Relaxed point defects in Cu3Ir2ScHf4Sn5 (C2)

Each is one defect in a periodic cell, named by the atoms that it adds and removes. Nearby atoms may have rearranged, and its site needn't be the most stable one. Unless it was free, the lattice is the bulk crystal's, which may come from another functional.

One Cu vacancy (Cu11Hf16Ir8Sc4Sn20), relaxed in r2SCAN:
59
Lattice="-6.9721 6.2454 -6.971 6.9721 6.2454 6.971 6.989 -6.2454 -6.9877" pbc="T T T"
Sn 0.751 1.564 -11.91
Ir 1.369 -0.018 -9.745
Hf -0.686 1.577 -9.107
Cu 4.195 -3.088 -8.341
Cu 4.195 3.162 -8.348
Hf 2.092 -1.523 -7.698
Sn 2.105 1.642 -7.664
Sn -4.868 4.74 -7.659
Hf 2.142 4.816 -7.587
Cu 0.008 3.151 -6.984
Sn 4.89 -1.522 -6.311
Hf 4.904 1.596 -6.275
Hf -2.078 4.718 -6.264
Sn 4.896 4.749 -6.324
Cu 2.801 0.042 -5.623
Hf 7.677 -1.547 -4.857
Hf 0.697 1.576 -4.851
Sn 7.739 1.564 -4.921
Sn 0.758 4.688 -4.939
Hf 7.678 4.7 -4.865
Hf 0.791 7.757 -4.876
Ir 5.622 -3.147 -4.231
Ir 5.626 3.104 -4.222
Ir -1.348 6.231 -4.217
Sc 3.462 4.721 -3.603
Sc 3.498 -1.582 -3.499
Sn 10.47 -1.582 -3.481
Sc 10.473 1.538 -3.489
Sn 3.495 1.558 -3.495
Sn -3.482 4.669 -3.485
Sc -3.485 7.781 -3.489
Sn 3.491 7.768 -3.488
Ir 8.347 -0.028 -2.758
Ir 1.362 3.103 -2.763
Ir 1.361 9.346 -2.771
Sn 6.246 -1.562 -2.06
Hf 6.294 1.584 -2.134
Hf -0.69 4.701 -2.131
Sn 6.212 4.695 -2.077
Sn -0.744 7.814 -2.077
Sn -0.758 1.568 -2.035
Cu 4.194 0.043 -1.369
Cu 4.185 6.284 -1.365
Hf 2.093 1.599 -0.719
Sn 9.076 1.625 -0.659
Sn 2.108 4.739 -0.696
Hf 2.088 7.843 -0.718
Cu 0.003 0.031 0
Cu 6.975 3.156 -0.009
Cu 0.002 6.272 -0.001
Hf 11.757 1.514 0.747
Sn 4.9 1.619 0.682
Hf 4.892 4.722 0.713
Sn 4.882 7.86 0.68
Cu 2.792 3.164 1.362
Cu 2.793 9.406 1.361
Sn 7.726 4.676 2.049
Ir 5.615 6.228 2.762
Hf 6.29 4.696 4.844
